Relaxed structures: F-43m NiMnSb(110) on I-42d CuAlSe2(101)

3 cells of NiMnSb(110) on 2 of CuAlSe2(101), with [001] along [010]; the film is strained by −0.8% and −5.0% in the plane and +3.2% along its normal. The learned potential PET-MAD placed the film on the substrate, for up to three pairs of terminations. DFT then relaxed up to 6 Å on each side of the interface, with the rest of the substrate held and the rest of the film rigid, and the same atoms of each slab alone.

The interface (20 Al, 20 Cu, 18 Mn, 18 Ni, 18 Sb and 40 Se atoms), relaxed in r2SCAN+rVV10:
134
Lattice="5.5753 0 0 0 12.3435 0 0 0 50.4" pbc="T T F"
Se 4.197 5.327 7.004
Se 1.409 11.499 7.004
Se 1.351 2.928 7.964
Se 4.138 9.099 7.964
Al 2.342 0.839 8.251
Al 5.13 7.01 8.251
Al 2.795 4.652 8.751
Al 0.007 10.823 8.751
Se 4.282 0.416 9.506
Se 1.495 6.588 9.506
Cu 0.175 2.303 9.946
Cu 2.963 8.474 9.946
Se 4.17 4.068 10.659
Se 1.383 10.24 10.659
Cu 5.533 5.962 11.235
Cu 2.746 12.133 11.235
Se 1.403 1.677 11.931
Se 4.191 7.849 11.931
Al 2.788 3.53 12.528
Al 0 9.701 12.528
Se 1.405 5.387 13.149
Se 4.193 11.559 13.149
Al 0 1.073 13.771
Al 2.788 7.245 13.771
Se 4.181 2.926 14.383
Se 1.394 9.098 14.383
Cu 0 4.789 15.015
Cu 2.788 10.961 15.015
Se 1.382 0.475 15.636
Se 4.17 6.646 15.636
Cu 2.788 2.333 16.258
Cu 0 8.504 16.258
Se 1.394 4.195 16.89
Se 4.181 10.367 16.89
Al 2.788 6.048 17.502
Al 0 12.22 17.502
Se 4.193 1.734 18.124
Se 1.405 7.906 18.124
Al 0 3.592 18.745
Al 2.788 9.763 18.745
Se 4.181 5.444 19.357
Se 1.394 11.616 19.357
Cu 2.788 1.135 19.989
Cu 0 7.307 19.989
Se 1.382 2.993 20.611
Se 4.17 9.165 20.611
Cu 2.788 4.851 21.232
Cu 0 11.023 21.232
Se 4.181 0.542 21.864
Se 1.394 6.714 21.864
Al 0 2.394 22.476
Al 2.788 8.566 22.476
Se 4.193 4.252 23.098
Se 1.405 10.424 23.098
Al 0 6.11 23.719
Al 2.788 12.282 23.719
Se 1.394 1.791 24.331
Se 4.181 7.962 24.331
Cu 2.788 3.654 24.963
Cu 0 9.825 24.963
Se 1.382 5.511 25.585
Se 4.17 11.683 25.585
Cu 5.557 1.191 26.191
Cu 2.836 7.347 26.264
Se 4.193 3.08 26.789
Se 1.395 9.193 26.839
Al 2.8 11.049 27.426
Al 0.013 4.927 27.471
Se 1.328 0.517 28.05
Se 4.241 6.766 28.165
Al 2.629 2.476 28.496
Al 0.135 8.588 28.817
Se 4.285 10.53 29.233
Se 1.323 4.252 29.374
Cu 3.056 5.941 30.147
Cu 0.494 11.996 30.201
Se 3.927 1.706 30.33
Se 1.763 8.007 30.522
Cu 2.839 11.723 30.929
Cu 3.283 3.819 31.43
Mn 2.358 1.536 32.342
Sb 4.834 5.71 32.41
Mn 2.201 9.747 32.408
Ni 0.903 3.689 32.48
Mn 2.079 5.827 32.547
Ni 0.618 7.809 32.558
Sb 4.89 9.954 32.611
Ni 0.951 11.849 32.574
Sb 5.266 1.565 32.854
Sb 2.196 3.659 34.645
Mn 4.998 3.761 34.599
Ni 3.53 5.758 34.643
Mn 4.899 7.787 34.643
Ni 3.617 1.613 34.67
Sb 2.073 7.804 34.651
Ni 3.514 9.822 34.724
Mn 4.987 11.826 34.712
Sb 2.185 11.904 34.724
Mn 2.175 1.618 36.781
Sb 4.944 1.616 36.808
Ni 0.77 3.678 36.767
Mn 2.151 5.735 36.768
Sb 4.911 5.726 36.78
Ni 0.741 7.778 36.798
Mn 2.134 9.827 36.815
Sb 4.91 9.834 36.808
Ni 0.764 11.895 36.826
Ni 3.536 1.607 38.918
Sb 2.142 3.665 38.918
Mn 4.93 3.665 38.918
Ni 3.536 5.722 38.918
Sb 2.142 7.779 38.918
Mn 4.93 7.779 38.918
Ni 3.536 9.836 38.918
Sb 2.142 11.894 38.918
Mn 4.93 11.894 38.918
Mn 2.142 1.607 41.058
Sb 4.93 1.607 41.058
Ni 0.748 3.665 41.058
Mn 2.142 5.722 41.058
Sb 4.93 5.722 41.058
Ni 0.748 7.779 41.058
Mn 2.142 9.836 41.058
Sb 4.93 9.836 41.058
Ni 0.748 11.894 41.058
Ni 3.536 1.607 43.198
Sb 2.142 3.665 43.198
Mn 4.93 3.665 43.198
Ni 3.536 5.722 43.198
Sb 2.142 7.779 43.198
Mn 4.93 7.779 43.198
Ni 3.536 9.836 43.198
Sb 2.142 11.894 43.198
Mn 4.93 11.894 43.198

The strained slab of F-43m NiMnSb(110) alone (18 Mn, 18 Ni and 18 Sb atoms), relaxed in r2SCAN+rVV10:
54
Lattice="5.5753 0 0 0 12.3435 0 0 0 24" pbc="T T F"
Sb 5.12 1.488 6.556
Sb 5.12 5.603 6.556
Sb 5.12 9.717 6.556
Mn 2.368 1.488 6.762
Ni 0.973 3.545 6.8
Mn 2.368 5.602 6.762
Ni 0.973 7.66 6.8
Mn 2.368 9.717 6.762
Ni 0.973 11.774 6.8
Ni 3.83 1.487 8.823
Sb 2.418 3.544 8.825
Mn 5.219 3.544 8.791
Ni 3.83 5.601 8.823
Sb 2.418 7.658 8.825
Mn 5.219 7.658 8.791
Ni 3.83 9.716 8.823
Sb 2.418 11.773 8.825
Mn 5.219 11.773 8.791
Mn 2.426 1.484 10.931
Sb 5.189 1.484 10.945
Ni 1.028 3.541 10.944
Mn 2.426 5.599 10.931
Sb 5.189 5.599 10.945
Ni 1.028 7.656 10.944
Mn 2.426 9.713 10.931
Sb 5.189 9.713 10.945
Ni 1.028 11.77 10.944
Ni 3.797 1.481 13.07
Sb 2.404 3.538 13.07
Mn 5.191 3.538 13.07
Ni 3.797 5.596 13.07
Sb 2.404 7.653 13.07
Mn 5.191 7.653 13.07
Ni 3.797 9.71 13.07
Sb 2.404 11.768 13.07
Mn 5.191 11.768 13.07
Mn 2.404 1.481 15.21
Sb 5.191 1.481 15.21
Ni 1.01 3.538 15.21
Mn 2.404 5.596 15.21
Sb 5.191 5.596 15.21
Ni 1.01 7.653 15.21
Mn 2.404 9.71 15.21
Sb 5.191 9.71 15.21
Ni 1.01 11.768 15.21
Ni 3.797 1.481 17.35
Sb 2.404 3.538 17.35
Mn 5.191 3.538 17.35
Ni 3.797 5.596 17.35
Sb 2.404 7.653 17.35
Mn 5.191 7.653 17.35
Ni 3.797 9.71 17.35
Sb 2.404 11.768 17.35
Mn 5.191 11.768 17.35

The interface (20 Al, 20 Cu, 18 Mn, 18 Ni, 18 Sb and 40 Se atoms), relaxed in r2SCAN+rVV10:
134
Lattice="5.5753 0 0 0 12.3435 0 0 0 50.4" pbc="T T F"
Se 3.804 1.655 6.904
Se 1.016 7.827 6.904
Cu 5.459 0.36 7.689
Cu 2.671 6.532 7.689
Cu 5.234 2.908 8.241
Cu 2.446 9.079 8.241
Se 4.31 5.214 8.53
Se 1.522 11.385 8.53
Al 2.887 1.017 8.982
Al 0.099 7.189 8.982
Se 1.459 2.843 9.743
Se 4.247 9.015 9.743
Al 2.794 4.758 10.336
Al 0.006 10.93 10.336
Se 4.179 0.419 10.953
Se 1.391 6.59 10.953
Cu 0 2.277 11.571
Cu 2.787 8.448 11.571
Se 4.17 4.128 12.2
Se 1.382 10.3 12.2
Cu 0 5.986 12.822
Cu 2.788 12.158 12.822
Se 1.394 1.677 13.454
Se 4.181 7.849 13.454
Al 2.788 3.53 14.066
Al 0 9.701 14.066
Se 1.405 5.387 14.688
Se 4.193 11.559 14.688
Al 0 1.073 15.309
Al 2.788 7.245 15.309
Se 4.181 2.926 15.921
Se 1.394 9.098 15.921
Cu 0 4.789 16.553
Cu 2.788 10.961 16.553
Se 1.382 0.475 17.175
Se 4.17 6.646 17.175
Cu 2.788 2.333 17.797
Cu 0 8.504 17.797
Se 1.394 4.195 18.428
Se 4.181 10.367 18.428
Al 2.788 6.048 19.04
Al 0 12.22 19.04
Se 4.193 1.734 19.662
Se 1.405 7.906 19.662
Al 0 3.592 20.284
Al 2.788 9.763 20.284
Se 4.181 5.444 20.895
Se 1.394 11.616 20.895
Cu 2.788 1.135 21.527
Cu 0 7.307 21.527
Se 1.382 2.993 22.149
Se 4.17 9.165 22.149
Cu 2.788 4.851 22.771
Cu 0 11.023 22.771
Se 4.181 0.542 23.403
Se 1.394 6.714 23.403
Al 0 2.394 24.014
Al 2.788 8.566 24.014
Se 4.193 4.252 24.636
Se 1.405 10.424 24.636
Al 0 6.11 25.258
Al 2.788 12.282 25.258
Se 1.309 1.726 25.911
Se 4.162 7.954 25.887
Cu 2.652 3.64 26.39
Cu 5.573 9.817 26.535
Se 1.339 5.52 27.138
Se 4.111 11.675 27.137
Cu 2.778 7.392 27.786
Cu 5.526 1.165 27.882
Se 4.011 3.035 28.273
Se 1.296 9.161 28.458
Al 5.273 5.021 28.824
Al 2.583 11.098 28.904
Se 4.112 6.84 29.729
Se 1.262 0.533 29.832
Al 2.623 2.488 30.149
Se 4.265 10.631 30.526
Al 0.099 8.592 30.568
Se 0.83 4.033 30.654
Ni 1.17 0.397 32.695
Mn 5.398 2.53 32.704
Mn 5.229 6.563 32.684
Ni 1.029 8.609 32.737
Mn 5.269 10.691 32.787
Sb 2.655 2.451 32.866
Ni 1.19 4.564 32.878
Sb 2.536 6.645 32.858
Sb 2.427 10.613 32.871
Sb 5.351 0.392 34.832
Mn 2.531 0.413 34.862
Ni 4.001 2.466 34.93
Mn 2.55 4.538 34.926
Sb 5.36 4.551 34.923
Mn 2.502 8.607 34.908
Sb 5.326 8.628 34.919
Ni 3.898 10.683 34.894
Ni 3.938 6.583 34.963
Ni 1.133 0.407 37.001
Sb 2.564 2.456 37.026
Mn 5.33 2.46 37.024
Sb 2.552 6.583 37.048
Ni 1.131 8.638 37.049
Sb 2.542 10.691 37.027
Mn 5.303 10.695 37.015
Ni 1.152 4.516 37.051
Mn 5.329 6.573 37.051
Mn 2.543 0.404 39.156
Sb 5.331 0.404 39.156
Ni 3.937 2.461 39.156
Mn 2.543 4.518 39.156
Sb 5.331 4.518 39.156
Ni 3.937 6.575 39.156
Mn 2.543 8.633 39.156
Sb 5.331 8.633 39.156
Ni 3.937 10.69 39.156
Ni 1.149 0.404 41.295
Sb 2.543 2.461 41.295
Mn 5.331 2.461 41.295
Ni 1.149 4.518 41.295
Sb 2.543 6.575 41.295
Mn 5.331 6.575 41.295
Ni 1.149 8.633 41.295
Sb 2.543 10.69 41.295
Mn 5.331 10.69 41.295
Mn 2.543 0.404 43.436
Sb 5.331 0.404 43.436
Ni 3.937 2.461 43.436
Mn 2.543 4.518 43.436
Sb 5.331 4.518 43.436
Ni 3.937 6.575 43.436
Mn 2.543 8.633 43.436
Sb 5.331 8.633 43.436
Ni 3.937 10.69 43.436
